Relaxed structures: P-3m1 Rb2PtC2(10-10) on Fd-3m La2Zr2O7(110)

6 cells of Rb2PtC2(10-10) on 2 of La2Zr2O7(110), with [1-210] along [001]; the film is strained by +0.8% and −2.1% in the plane and +0.4% along its normal. The learned potential PET-MAD placed the film on the substrate, for up to three pairs of terminations. DFT then relaxed up to 6 Å on each side of the interface, with the rest of the substrate held and the rest of the film rigid, and the same atoms of each slab alone.

The interface (60 C, 40 La, 140 O, 30 Pt, 60 Rb and 40 Zr atoms), relaxed in r2SCAN+rVV10:
370
Lattice="0 10.7837 0 -15.2505 0 0 0 0 56" pbc="T T F"
O -13.551 8.136 6.867
O -9.325 8.134 6.873
O -5.926 8.136 6.867
O -1.7 8.134 6.873
La -11.441 9.623 7.095
La -3.816 9.623 7.095
Zr -7.626 9.255 7.193
Zr 0 9.255 7.193
O -13.758 0.008 7.42
O -9.119 0.007 7.419
O -6.133 0.008 7.42
O -1.494 0.007 7.419
O -11.437 0.68 8.741
O -3.811 0.68 8.741
La -13.323 6.744 8.873
La -9.553 6.744 8.867
La -5.698 6.744 8.873
La -1.928 6.744 8.867
O -11.441 8.34 8.906
O -3.816 8.34 8.906
Zr -13.441 1.202 9.036
Zr -9.435 1.199 9.035
Zr -5.816 1.202 9.036
Zr -1.81 1.199 9.035
O -7.625 2.134 8.961
O 0 2.134 8.961
O -11.438 5.228 8.95
O -3.812 5.228 8.95
O -7.625 5.549 9.019
O 0 5.549 9.019
O -15.248 8.571 9.026
O -7.623 8.571 9.026
O -12.997 2.711 10.412
O -9.882 2.712 10.408
O -5.372 2.711 10.412
O -2.257 2.712 10.408
O -13.654 10.747 10.558
O -9.223 10.748 10.56
O -6.028 10.747 10.558
O -1.598 10.748 10.56
Zr -11.439 4.118 10.719
La -7.627 4.053 10.713
Zr -3.814 4.118 10.719
La -0.002 4.053 10.713
La -11.439 9.314 10.948
La -3.813 9.314 10.948
Zr -7.625 9.361 10.939
Zr 0 9.361 10.939
O -13.009 5.39 11.223
O -9.87 5.387 11.228
O -5.384 5.39 11.223
O -2.245 5.387 11.228
O -13.654 8.108 11.2
O -9.223 8.105 11.196
O -6.028 8.108 11.2
O -1.598 8.105 11.196
O -11.438 0 12.758
O -3.813 0 12.758
La -13.344 1.348 12.758
La -9.532 1.348 12.758
La -5.719 1.348 12.758
La -1.906 1.348 12.758
O -7.625 2.696 12.758
O 0 2.696 12.758
O -11.438 3.158 12.758
O -3.813 3.158 12.758
O -7.625 5.854 12.758
O 0 5.854 12.758
Zr -13.344 6.74 12.758
Zr -9.532 6.74 12.758
Zr -5.719 6.74 12.758
Zr -1.906 6.74 12.758
O -11.438 7.626 12.758
O -3.813 7.626 12.758
O -7.625 10.322 12.758
O 0 10.322 12.758
O -13.017 5.392 14.338
O -9.858 5.392 14.338
O -5.392 5.392 14.338
O -2.233 5.392 14.338
O -13.671 8.088 14.338
O -9.205 8.088 14.338
O -6.046 8.088 14.338
O -1.579 8.088 14.338
Zr -11.438 4.044 14.664
La -7.625 4.044 14.664
Zr -3.813 4.044 14.664
La 0 4.044 14.664
La -11.438 9.436 14.664
Zr -7.625 9.436 14.664
La -3.813 9.436 14.664
Zr 0 9.436 14.664
O -13.671 0 14.991
O -9.205 0 14.991
O -6.046 0 14.991
O -1.579 0 14.991
O -13.017 2.696 14.991
O -9.858 2.696 14.991
O -5.392 2.696 14.991
O -2.233 2.696 14.991
O -11.438 0.462 16.571
O -3.813 0.462 16.571
Zr -13.344 1.348 16.571
Zr -9.532 1.348 16.571
Zr -5.719 1.348 16.571
Zr -1.906 1.348 16.571
O -7.625 2.234 16.571
O 0 2.234 16.571
O -11.438 4.93 16.571
O -3.813 4.93 16.571
O -7.625 5.392 16.571
O 0 5.392 16.571
La -13.344 6.74 16.571
La -9.532 6.74 16.571
La -5.719 6.74 16.571
La -1.906 6.74 16.571
O -11.438 8.088 16.571
O -3.813 8.088 16.571
O -7.625 8.55 16.571
O 0 8.55 16.571
O -13.671 0 18.15
O -9.205 0 18.15
O -6.046 0 18.15
O -1.579 0 18.15
O -13.017 2.696 18.15
O -9.858 2.696 18.15
O -5.392 2.696 18.15
O -2.233 2.696 18.15
Zr -11.438 4.044 18.477
La -7.625 4.044 18.477
Zr -3.813 4.044 18.477
La 0 4.044 18.477
La -11.438 9.436 18.477
Zr -7.625 9.436 18.477
La -3.813 9.436 18.477
Zr 0 9.436 18.477
O -13.017 5.392 18.804
O -9.858 5.392 18.804
O -5.392 5.392 18.804
O -2.233 5.392 18.804
O -13.671 8.088 18.804
O -9.205 8.088 18.804
O -6.046 8.088 18.804
O -1.579 8.088 18.804
O -11.438 0 20.383
O -3.813 0 20.383
La -13.344 1.348 20.383
La -9.532 1.348 20.383
La -5.719 1.348 20.383
La -1.906 1.348 20.383
O -7.625 2.696 20.383
O 0 2.696 20.383
O -11.438 3.158 20.383
O -3.813 3.158 20.383
O -7.625 5.854 20.383
O 0 5.854 20.383
Zr -13.344 6.74 20.383
Zr -9.532 6.74 20.383
Zr -5.719 6.74 20.383
Zr -1.906 6.74 20.383
O -11.438 7.626 20.383
O -3.813 7.626 20.383
O -7.625 10.322 20.383
O 0 10.322 20.383
O -12.998 5.39 21.934
O -9.884 5.402 21.937
O -5.383 5.382 21.916
O -2.249 5.382 21.909
O -13.665 8.105 21.93
O -9.216 8.111 21.935
O -6.057 8.108 21.932
O -1.569 8.107 21.934
La -11.451 9.283 22.178
La -3.809 9.328 22.187
Zr -15.236 9.388 22.265
Zr -7.637 9.388 22.258
La 0.001 4.032 22.444
La -7.61 4.069 22.43
Zr -3.802 4.09 22.433
Zr -11.451 4.1 22.452
O -13.571 10.744 22.617
O -5.988 10.746 22.59
O -1.636 10.743 22.59
O -9.291 10.757 22.637
O -13.038 2.707 22.733
O -9.815 2.731 22.71
O -5.416 2.711 22.711
O -2.194 2.713 22.732
Zr -5.775 1.194 24.119
Zr -1.825 1.171 24.141
Zr -9.425 1.271 24.134
La -5.68 6.793 24.12
La -1.942 6.802 24.114
O -15.227 8.606 24.135
O -7.642 8.603 24.128
Zr -13.418 1.185 24.181
O -11.438 5.183 24.229
O -3.812 5.208 24.156
O -7.621 5.508 24.221
O -0.03 5.482 24.193
La -13.363 6.78 24.174
La -9.548 6.788 24.162
O -3.813 8.342 24.202
O -11.458 8.363 24.27
O -15.233 2.103 24.394
O -7.605 2.155 24.358
O -3.809 0.897 24.554
O -11.406 1.133 24.768
O -13.717 10.616 25.652
O -6.133 10.718 25.684
O -1.506 10.691 25.689
O -9.092 10.771 25.722
Zr -15.245 9.109 26.142
Zr -7.563 9.189 26.103
O -9.298 7.982 26.217
O -5.929 7.984 26.166
O -1.713 7.979 26.172
La -3.77 9.517 26.242
La -11.179 9.693 26.174
O -13.861 7.649 26.294
Rb -0.581 5.607 27.139
Rb -7.137 5.808 27.271
Rb -0.533 1.726 27.532
Rb -7.096 1.759 27.53
Rb -11.458 2.198 27.592
Rb -11.651 6.611 27.765
C -14.594 9.729 28.754
Pt -7.596 9.547 28.917
C -0.592 9.618 28.863
C -9.513 9.692 28.942
Pt -12.681 9.851 28.879
C -5.674 9.51 29.013
C -10.761 9.823 29.016
C -4.423 9.53 29.116
Pt -2.497 9.562 29.055
C -5.065 3.943 29.164
Pt -3.13 3.921 29.185
C -6.294 3.956 29.439
C -1.234 3.951 29.446
Pt -13.32 4.218 29.541
C -15.239 4.057 29.586
Pt -8.227 4.075 29.608
C -10.141 4.245 29.596
C -11.396 4.316 29.555
Rb -4.402 6.729 30.401
Rb -14.815 7.005 30.627
Rb -4.427 1.378 30.652
Rb -9.395 7.002 30.731
Rb -14.647 1.358 30.824
Rb -9.633 1.422 30.829
Rb -11.754 9.54 32.271
Rb -6.513 9.537 32.259
Rb -1.694 9.559 32.325
Rb -6.5 4.155 32.42
Rb -1.601 4.159 32.372
Rb -11.68 4.19 32.471
C -15.124 1.473 33.842
Pt -13.205 1.471 33.84
C -11.287 1.467 33.839
C -10.041 1.473 33.842
Pt -8.122 1.471 33.84
C -6.203 1.467 33.839
C -4.957 1.473 33.842
Pt -3.039 1.471 33.84
C -1.12 1.467 33.839
C -15.124 6.865 33.842
Pt -13.205 6.863 33.84
C -11.287 6.859 33.839
C -10.041 6.865 33.842
Pt -8.122 6.863 33.84
C -6.203 6.859 33.839
C -4.957 6.865 33.842
Pt -3.039 6.863 33.84
C -1.12 6.859 33.839
Rb -14.63 4.167 35.389
Rb -9.547 4.167 35.389
Rb -4.463 4.167 35.389
Rb -14.63 9.559 35.389
Rb -9.547 9.559 35.389
Rb -4.463 9.559 35.389
Rb -11.789 1.468 36.943
Rb -6.705 1.468 36.943
Rb -1.621 1.468 36.943
Rb -11.789 6.859 36.943
Rb -6.705 6.859 36.943
Rb -1.621 6.859 36.943
C -15.124 4.169 38.493
Pt -13.205 4.167 38.491
C -11.287 4.163 38.49
C -10.041 4.169 38.493
Pt -8.122 4.167 38.491
C -6.203 4.163 38.49
C -4.957 4.169 38.493
Pt -3.039 4.167 38.491
C -1.12 4.163 38.49
C -15.124 9.56 38.493
Pt -13.205 9.559 38.491
C -11.287 9.555 38.49
C -10.041 9.56 38.493
Pt -8.122 9.559 38.491
C -6.203 9.555 38.49
C -4.957 9.56 38.493
Pt -3.039 9.559 38.491
C -1.12 9.555 38.49
Rb -14.63 1.471 40.04
Rb -9.547 1.471 40.04
Rb -4.463 1.471 40.04
Rb -14.63 6.863 40.04
Rb -9.547 6.863 40.04
Rb -4.463 6.863 40.04
Rb -11.789 4.163 41.594
Rb -6.705 4.163 41.594
Rb -1.621 4.163 41.594
Rb -11.789 9.555 41.594
Rb -6.705 9.555 41.594
Rb -1.621 9.555 41.594
C -15.124 1.473 43.144
Pt -13.205 1.471 43.142
C -11.287 1.467 43.141
C -10.041 1.473 43.144
Pt -8.122 1.471 43.142
C -6.203 1.467 43.141
C -4.957 1.473 43.144
Pt -3.039 1.471 43.142
C -1.12 1.467 43.141
C -15.124 6.865 43.144
Pt -13.205 6.863 43.142
C -11.287 6.859 43.141
C -10.041 6.865 43.144
Pt -8.122 6.863 43.142
C -6.203 6.859 43.141
C -4.957 6.865 43.144
Pt -3.039 6.863 43.142
C -1.12 6.859 43.141
Rb -14.626 4.172 44.674
Rb -9.543 4.172 44.674
Rb -4.459 4.172 44.674
Rb -14.626 9.564 44.674
Rb -9.543 9.564 44.674
Rb -4.459 9.564 44.674
Rb -11.759 1.479 46.153
Rb -6.676 1.479 46.153
Rb -1.592 1.479 46.153
Rb -11.759 6.87 46.153
Rb -6.676 6.87 46.153
Rb -1.592 6.87 46.153
C -14.845 4.183 47.715
C -11.018 4.176 47.737
C -9.761 4.183 47.715
C -5.934 4.176 47.737
C -4.678 4.183 47.715
C -0.851 4.176 47.737
C -14.845 9.575 47.715
C -11.018 9.568 47.737
C -9.761 9.575 47.715
C -5.934 9.568 47.737
C -4.678 9.575 47.715
C -0.851 9.568 47.737
Pt -12.931 4.176 47.753
Pt -7.847 4.176 47.753
Pt -2.764 4.176 47.753
Pt -12.931 9.568 47.753
Pt -7.847 9.568 47.753
Pt -2.764 9.568 47.753
Rb -14.816 1.491 49.157
Rb -9.733 1.491 49.157
Rb -4.649 1.491 49.157
Rb -14.816 6.883 49.157
Rb -9.733 6.883 49.157
Rb -4.649 6.883 49.157

The strained slab of P-3m1 Rb2PtC2(10-10) alone (60 C, 30 Pt and 60 Rb atoms), relaxed in r2SCAN+rVV10:
150
Lattice="0 10.7837 0 -15.2505 0 0 0 0 34.56" pbc="T T F"
Rb -6.595 1.29 6.593
Rb -1.521 1.258 6.575
Rb -11.691 1.867 6.593
Rb -1.516 6.649 6.575
Rb -6.594 6.68 6.595
Rb -11.688 7.258 6.591
C -5.233 3.877 8
Pt -3.308 3.858 7.987
C -6.492 3.959 8.021
C -1.387 3.982 8.001
Pt -8.406 4.163 7.988
C -0.147 4.211 7.983
C -10.315 4.41 7.976
Pt -13.491 4.476 7.974
C -11.568 4.559 7.995
C -5.221 9.269 7.998
Pt -3.296 9.251 7.987
C -6.479 9.352 8.021
C -1.375 9.376 8.002
Pt -8.394 9.553 7.989
C -0.135 9.606 7.983
C -10.303 9.798 7.978
Pt -13.479 9.869 7.976
C -11.556 9.948 7.997
Rb -4.501 1.233 9.613
Rb -9.567 1.531 9.614
Rb -14.679 1.635 9.612
Rb -4.498 6.627 9.613
Rb -9.569 6.925 9.614
Rb -14.675 7.03 9.612
Rb -6.694 4.125 11.09
Rb -11.772 4.204 11.065
Rb -1.607 4.171 11.081
Rb -6.692 9.517 11.091
Rb -11.77 9.597 11.067
Rb -1.606 9.563 11.082
Pt -13.166 1.473 12.649
C -11.247 1.469 12.648
Pt -8.083 1.473 12.649
C -6.164 1.469 12.648
Pt -2.999 1.473 12.649
C -1.08 1.469 12.648
Pt -13.166 6.865 12.649
C -11.247 6.861 12.648
Pt -8.083 6.865 12.649
C -6.164 6.861 12.648
Pt -2.999 6.865 12.649
C -1.08 6.861 12.648
C -15.085 1.475 12.651
C -10.001 1.475 12.651
C -4.918 1.475 12.651
C -15.085 6.867 12.651
C -10.001 6.867 12.651
C -4.918 6.867 12.651
Rb -14.591 4.169 14.198
Rb -9.507 4.169 14.198
Rb -4.424 4.169 14.198
Rb -14.591 9.561 14.198
Rb -9.507 9.561 14.198
Rb -4.424 9.561 14.198
Rb -11.749 1.47 15.752
Rb -6.666 1.47 15.752
Rb -1.582 1.47 15.752
Rb -11.749 6.861 15.752
Rb -6.666 6.861 15.752
Rb -1.582 6.861 15.752
C -15.085 4.171 17.302
Pt -13.166 4.169 17.301
C -11.247 4.165 17.3
C -10.001 4.171 17.302
Pt -8.083 4.169 17.301
C -6.164 4.165 17.3
C -4.918 4.171 17.302
Pt -2.999 4.169 17.301
C -1.08 4.165 17.3
C -15.085 9.562 17.302
Pt -13.166 9.561 17.301
C -11.247 9.557 17.3
C -10.001 9.562 17.302
Pt -8.083 9.561 17.301
C -6.164 9.557 17.3
C -4.918 9.562 17.302
Pt -2.999 9.561 17.301
C -1.08 9.557 17.3
Rb -14.591 1.473 18.849
Rb -9.507 1.473 18.849
Rb -4.424 1.473 18.849
Rb -14.591 6.865 18.849
Rb -9.507 6.865 18.849
Rb -4.424 6.865 18.849
Rb -11.749 4.165 20.404
Rb -6.666 4.165 20.404
Rb -1.582 4.165 20.404
Rb -11.749 9.557 20.404
Rb -6.666 9.557 20.404
Rb -1.582 9.557 20.404
C -15.085 1.475 21.953
Pt -13.166 1.473 21.952
C -11.247 1.469 21.951
C -10.001 1.475 21.953
Pt -8.083 1.473 21.952
C -6.164 1.469 21.951
C -4.918 1.475 21.953
Pt -2.999 1.473 21.952
C -1.08 1.469 21.951
C -15.085 6.867 21.953
Pt -13.166 6.865 21.952
C -11.247 6.861 21.951
C -10.001 6.867 21.953
Pt -8.083 6.865 21.952
C -6.164 6.861 21.951
C -4.918 6.867 21.953
Pt -2.999 6.865 21.952
C -1.08 6.861 21.951
Rb -14.587 4.174 23.483
Rb -9.503 4.174 23.483
Rb -4.42 4.174 23.483
Rb -14.587 9.566 23.483
Rb -9.503 9.566 23.483
Rb -4.42 9.566 23.483
Rb -11.72 1.481 24.962
Rb -6.636 1.481 24.962
Rb -1.553 1.481 24.962
Rb -11.72 6.872 24.962
Rb -6.636 6.872 24.962
Rb -1.553 6.872 24.962
C -14.806 4.185 26.525
C -10.978 4.178 26.546
C -9.722 4.185 26.525
C -5.895 4.178 26.546
C -4.639 4.185 26.525
C -0.811 4.178 26.546
C -14.806 9.577 26.525
C -10.978 9.57 26.546
C -9.722 9.577 26.525
C -5.895 9.57 26.546
C -4.639 9.577 26.525
C -0.811 9.57 26.546
Pt -12.891 4.178 26.563
Pt -7.808 4.178 26.563
Pt -2.724 4.178 26.563
Pt -12.891 9.57 26.563
Pt -7.808 9.57 26.563
Pt -2.724 9.57 26.563
Rb -14.777 1.493 27.966
Rb -9.693 1.493 27.966
Rb -4.61 1.493 27.966
Rb -14.777 6.885 27.966
Rb -9.693 6.885 27.966
Rb -4.61 6.885 27.966
